Relaxed structures: R-3 MgPdF6(0001) on P42/mnm SnO2(100)

4 cells of MgPdF6(0001) on 5 of SnO2(100), with [11-20] along [010]; the film is strained by −2.2% and −4.8% in the plane and +3.1% along its normal. The learned potential PET-MAD placed the film on the substrate, for up to three pairs of terminations. DFT then relaxed up to 6 Å on each side of the interface, with the rest of the substrate held and the rest of the film rigid, and the same atoms of each slab alone.

The interface (96 F, 16 Mg, 80 O, 16 Pd and 40 Sn atoms), relaxed in r2SCAN+rVV10:
248
Lattice="0 4.7519 0 -16.0241 0 0 0 0 50.4" pbc="T T F"
O -12.82 1.725 6.536
O -9.615 1.725 6.536
O -6.41 1.725 6.536
O -3.206 1.725 6.536
O -0.001 1.725 6.536
Sn -14.423 2.321 7.57
Sn -11.218 2.321 7.57
Sn -8.013 2.321 7.57
Sn -4.808 2.321 7.57
Sn -1.603 2.321 7.57
O -12.819 3.425 8.43
O -9.614 3.425 8.43
O -6.41 3.425 8.43
O -3.205 3.425 8.43
O 0 3.425 8.43
O -14.423 0.973 9.088
O -11.218 0.973 9.088
O -8.013 0.973 9.088
O -4.809 0.973 9.088
O -1.604 0.973 9.088
Sn -12.821 0.005 9.972
Sn -9.616 0.005 9.972
Sn -6.411 0.005 9.972
Sn -3.206 0.005 9.972
Sn -0.001 0.005 9.972
O -14.423 3.822 10.88
O -11.218 3.822 10.88
O -8.013 3.822 10.88
O -4.809 3.822 10.88
O -1.604 3.822 10.88
O -12.819 1.451 11.431
O -9.614 1.451 11.431
O -6.41 1.451 11.431
O -3.205 1.451 11.431
O 0 1.451 11.431
Sn -14.422 2.376 12.344
Sn -11.217 2.376 12.344
Sn -8.012 2.376 12.344
Sn -4.807 2.376 12.344
Sn -1.602 2.376 12.344
O -12.819 3.3 13.268
O -9.614 3.3 13.268
O -6.41 3.3 13.268
O -3.205 3.3 13.268
O 0 3.3 13.268
O -14.422 0.923 13.796
O -11.217 0.923 13.796
O -8.012 0.923 13.796
O -4.807 0.923 13.796
O -1.602 0.923 13.796
Sn -12.819 0 14.72
Sn -9.614 0 14.72
Sn -6.41 0 14.72
Sn -3.205 0 14.72
Sn 0 0 14.72
O -14.422 3.828 15.644
O -11.217 3.828 15.644
O -8.012 3.828 15.644
O -4.807 3.828 15.644
O -1.602 3.828 15.644
O -12.819 1.452 16.172
O -9.614 1.452 16.172
O -6.41 1.452 16.172
O -3.205 1.452 16.172
O 0 1.452 16.172
Sn -14.422 2.376 17.096
Sn -11.217 2.376 17.096
Sn -8.012 2.376 17.096
Sn -4.807 2.376 17.096
Sn -1.602 2.376 17.096
O -12.819 3.3 18.02
O -9.614 3.3 18.02
O -6.41 3.3 18.02
O -3.205 3.3 18.02
O 0 3.3 18.02
O -14.422 0.923 18.548
O -11.217 0.923 18.548
O -8.012 0.923 18.548
O -4.807 0.923 18.548
O -1.602 0.923 18.548
Sn -12.819 0 19.472
Sn -9.614 0 19.472
Sn -6.41 0 19.472
Sn -3.205 0 19.472
Sn 0 0 19.472
O -14.424 3.818 20.382
O -11.225 3.809 20.358
O -8.014 3.809 20.368
O -4.803 3.812 20.375
O -1.597 3.812 20.371
O -6.408 1.443 20.941
O -12.828 1.421 20.958
O -9.612 1.404 20.975
O -3.21 1.417 20.976
O -0.001 1.432 20.955
Sn -14.431 2.393 21.849
Sn -11.221 2.373 21.815
Sn -1.607 2.375 21.841
Sn -7.992 2.395 21.858
Sn -4.821 2.395 21.872
O -9.644 3.378 22.644
O -12.808 3.37 22.692
O -6.41 3.409 22.706
O -3.183 3.375 22.695
O -0.017 3.369 22.718
O -14.43 1.079 23.406
O -11.236 1.084 23.436
O -7.986 1.095 23.431
O -4.835 1.085 23.44
O -1.587 1.067 23.444
Sn -9.584 4.732 24.124
Sn -12.838 4.697 24.209
Sn -3.241 4.736 24.192
Sn -16.02 4.683 24.254
Sn -6.414 4.621 24.378
O -8.098 3.87 25.078
O -4.753 3.903 25.147
O -11.182 3.972 25.142
O -14.407 3.967 25.167
O -1.645 4.013 25.224
Mg -10.89 3.353 26.967
F -2.684 1.821 27.084
F -15.991 2.82 27.214
Mg -1.888 3.506 27.151
F -6.549 4.335 27.324
F -5.157 1.763 27.368
F -7.798 2.061 27.387
F -12.686 2.226 27.351
F -9.274 4.229 27.444
F -3.628 4.305 27.528
F -10.31 1.711 27.631
F -14.461 0.315 27.73
F -0.939 0.298 27.763
F -12.055 4.53 27.766
Pd -3.832 1.178 28.539
Pd -7.795 3.567 28.508
Pd -15.658 4.027 28.696
Pd -11.781 1.313 28.81
F -3.834 2.782 29.603
F -1.037 2.941 29.567
F -14.334 3.02 29.639
F -7.821 0.366 29.697
F -6.432 2.878 29.654
F -5.061 0.498 29.801
F -2.451 0.573 29.795
F -9.08 2.801 29.752
F -11.669 2.913 29.843
F -10.598 0.458 30.025
F -13.138 0.708 29.991
F -15.623 0.559 30.087
Mg -5.119 3.63 30.923
Mg -9.021 1.272 30.951
Mg -1.121 1.419 30.956
Mg -13.088 3.716 31.015
F -7.699 2.103 32.15
F -3.727 4.43 32.144
F -1.122 4.508 32.137
F -15.735 2.123 32.167
F -13.104 2.126 32.181
F -5.094 2.099 32.156
F -10.386 2.167 32.168
F -2.432 2.179 32.157
F -14.416 4.51 32.222
F -11.752 4.482 32.213
F -9.091 4.477 32.174
F -6.403 4.548 32.152
Pd -14.416 1.324 33.308
Pd -6.404 1.324 33.308
Pd -10.41 3.7 33.308
Pd -2.398 3.7 33.308
F -15.722 0.53 34.456
F -10.397 0.478 34.456
F -7.71 0.53 34.456
F -2.385 0.478 34.456
F -13.116 0.55 34.468
F -5.104 0.55 34.468
F -14.403 2.854 34.456
F -11.716 2.905 34.456
F -9.11 2.926 34.468
F -6.391 2.854 34.456
F -3.704 2.905 34.456
F -1.098 2.926 34.468
Mg -11.745 1.323 35.633
Mg -3.733 1.323 35.633
Mg -15.752 3.699 35.633
Mg -7.739 3.699 35.633
F -15.779 2.117 36.809
F -10.376 2.098 36.797
F -7.767 2.117 36.809
F -2.364 2.098 36.797
F -13.094 2.172 36.804
F -5.082 2.172 36.804
F -14.382 4.474 36.797
F -11.773 4.493 36.809
F -9.088 4.548 36.804
F -6.37 4.474 36.797
F -3.761 4.493 36.809
F -1.076 4.548 36.804
Pd -9.075 1.324 37.956
Pd -1.063 1.324 37.956
Pd -13.081 3.7 37.956
Pd -5.069 3.7 37.956
F -13.067 0.478 39.103
F -10.38 0.53 39.103
F -5.055 0.478 39.103
F -2.368 0.53 39.103
F -15.787 0.55 39.115
F -7.775 0.55 39.115
F -14.386 2.905 39.103
F -11.781 2.926 39.115
F -9.061 2.854 39.103
F -6.374 2.905 39.103
F -3.769 2.926 39.115
F -1.049 2.854 39.103
Mg -14.371 1.317 40.23
Mg -6.359 1.317 40.23
Mg -10.431 3.709 40.275
Mg -2.419 3.709 40.275
F -13.098 2.138 41.443
F -5.086 2.138 41.443
F -14.347 4.483 41.414
F -11.729 4.542 41.45
F -6.335 4.483 41.414
F -3.717 4.542 41.45
F -15.709 2.087 41.571
F -10.363 2.137 41.558
F -7.696 2.087 41.571
F -2.35 2.137 41.558
F -9.003 4.519 41.563
F -0.991 4.519 41.563
Pd -11.867 1.33 42.664
Pd -3.855 1.33 42.664
Pd -15.543 3.703 42.679
Pd -7.531 3.703 42.679
Mg -9.094 1.321 42.822
Mg -1.082 1.321 42.822
F -13.144 0.558 43.726
F -5.132 0.558 43.726
F -15.649 0.485 43.771
F -7.637 0.485 43.771
F -10.522 0.554 43.787
F -2.51 0.554 43.787
F -11.781 2.832 43.755
F -3.769 2.832 43.755
F -8.847 2.932 43.827
F -0.835 2.932 43.827
F -14.281 2.952 43.776
F -6.269 2.952 43.776

The strained slab of R-3 MgPdF6(0001) alone (96 F, 16 Mg and 16 Pd atoms), relaxed in r2SCAN+rVV10:
128
Lattice="0 4.7519 0 -16.0241 0 0 0 0 30.24" pbc="T T F"
F -10.67 2.077 6.912
F -2.658 2.076 6.912
F -13.247 2.08 7.025
F -5.235 2.078 7.024
F -15.719 2.203 6.995
F -7.708 2.204 6.995
F -11.869 4.536 6.99
F -8.944 4.474 6.965
F -3.857 4.535 6.99
F -0.932 4.474 6.966
F -14.338 4.467 7.063
F -6.326 4.469 7.063
Mg -10.395 3.694 7.892
Mg -2.383 3.694 7.892
Pd -11.964 1.315 8.087
Pd -3.951 1.314 8.087
Pd -15.63 3.688 8.103
Pd -7.618 3.689 8.103
F -10.479 0.492 9.185
F -2.466 0.491 9.184
F -11.793 2.932 9.189
F -9.137 2.876 9.185
F -3.781 2.931 9.19
F -1.125 2.876 9.185
F -15.745 0.465 9.34
F -7.732 0.466 9.34
F -14.417 2.864 9.338
F -6.405 2.864 9.338
F -13.145 0.542 9.373
F -5.133 0.541 9.373
Mg -9.056 1.308 10.431
Mg -1.044 1.308 10.431
Mg -13.143 3.697 10.504
Mg -5.131 3.697 10.504
F -10.41 2.173 11.623
F -2.398 2.173 11.623
F -11.723 4.466 11.639
F -9.122 4.481 11.636
F -3.712 4.465 11.64
F -1.109 4.481 11.636
F -15.745 2.099 11.667
F -13.096 2.103 11.668
F -7.733 2.099 11.667
F -5.084 2.103 11.668
F -14.447 4.518 11.698
F -6.435 4.518 11.698
Pd -14.421 1.318 12.797
Pd -6.409 1.318 12.797
Pd -10.415 3.694 12.797
Pd -2.403 3.694 12.797
F -15.726 0.524 13.944
F -10.402 0.472 13.944
F -7.714 0.524 13.944
F -2.389 0.472 13.944
F -14.408 2.848 13.944
F -6.396 2.848 13.944
F -11.72 2.9 13.944
F -3.708 2.9 13.944
F -13.121 0.544 13.957
F -5.109 0.544 13.957
F -9.115 2.92 13.957
F -1.103 2.92 13.957
Mg -11.75 1.317 15.121
Mg -3.738 1.317 15.121
Mg -15.756 3.693 15.121
Mg -7.744 3.693 15.121
F -15.784 2.111 16.297
F -10.38 2.092 16.286
F -7.772 2.111 16.297
F -2.368 2.092 16.286
F -13.099 2.166 16.293
F -5.087 2.166 16.293
F -14.386 4.468 16.286
F -11.778 4.487 16.297
F -9.093 4.542 16.293
F -6.374 4.468 16.286
F -3.766 4.487 16.297
F -1.081 4.542 16.293
Pd -9.08 1.318 17.444
Pd -1.068 1.318 17.444
Pd -13.086 3.694 17.444
Pd -5.074 3.694 17.444
F -15.791 0.544 18.604
F -13.072 0.472 18.592
F -10.385 0.524 18.592
F -7.779 0.544 18.604
F -5.06 0.472 18.592
F -2.373 0.524 18.592
F -9.066 2.848 18.592
F -1.054 2.848 18.592
F -14.391 2.9 18.592
F -11.786 2.92 18.604
F -6.379 2.9 18.592
F -3.773 2.92 18.604
Mg -14.375 1.311 19.719
Mg -6.363 1.311 19.719
Mg -10.436 3.703 19.763
Mg -2.424 3.703 19.763
F -13.103 2.132 20.932
F -5.091 2.132 20.932
F -14.352 4.477 20.903
F -11.734 4.536 20.938
F -6.34 4.477 20.903
F -3.722 4.536 20.938
F -10.367 2.131 21.047
F -2.355 2.131 21.047
F -15.713 2.081 21.06
F -7.701 2.081 21.06
F -9.008 4.513 21.052
F -0.996 4.513 21.052
Pd -11.871 1.324 22.152
Pd -3.859 1.324 22.152
Pd -15.548 3.697 22.168
Pd -7.536 3.697 22.168
Mg -9.099 1.315 22.311
Mg -1.087 1.315 22.311
F -13.149 0.552 23.215
F -5.136 0.552 23.215
F -11.786 2.826 23.244
F -3.774 2.826 23.244
F -15.654 0.479 23.26
F -10.527 0.548 23.276
F -7.642 0.479 23.26
F -2.514 0.548 23.276
F -14.286 2.946 23.265
F -8.851 2.926 23.316
F -6.273 2.946 23.265
F -0.839 2.926 23.316
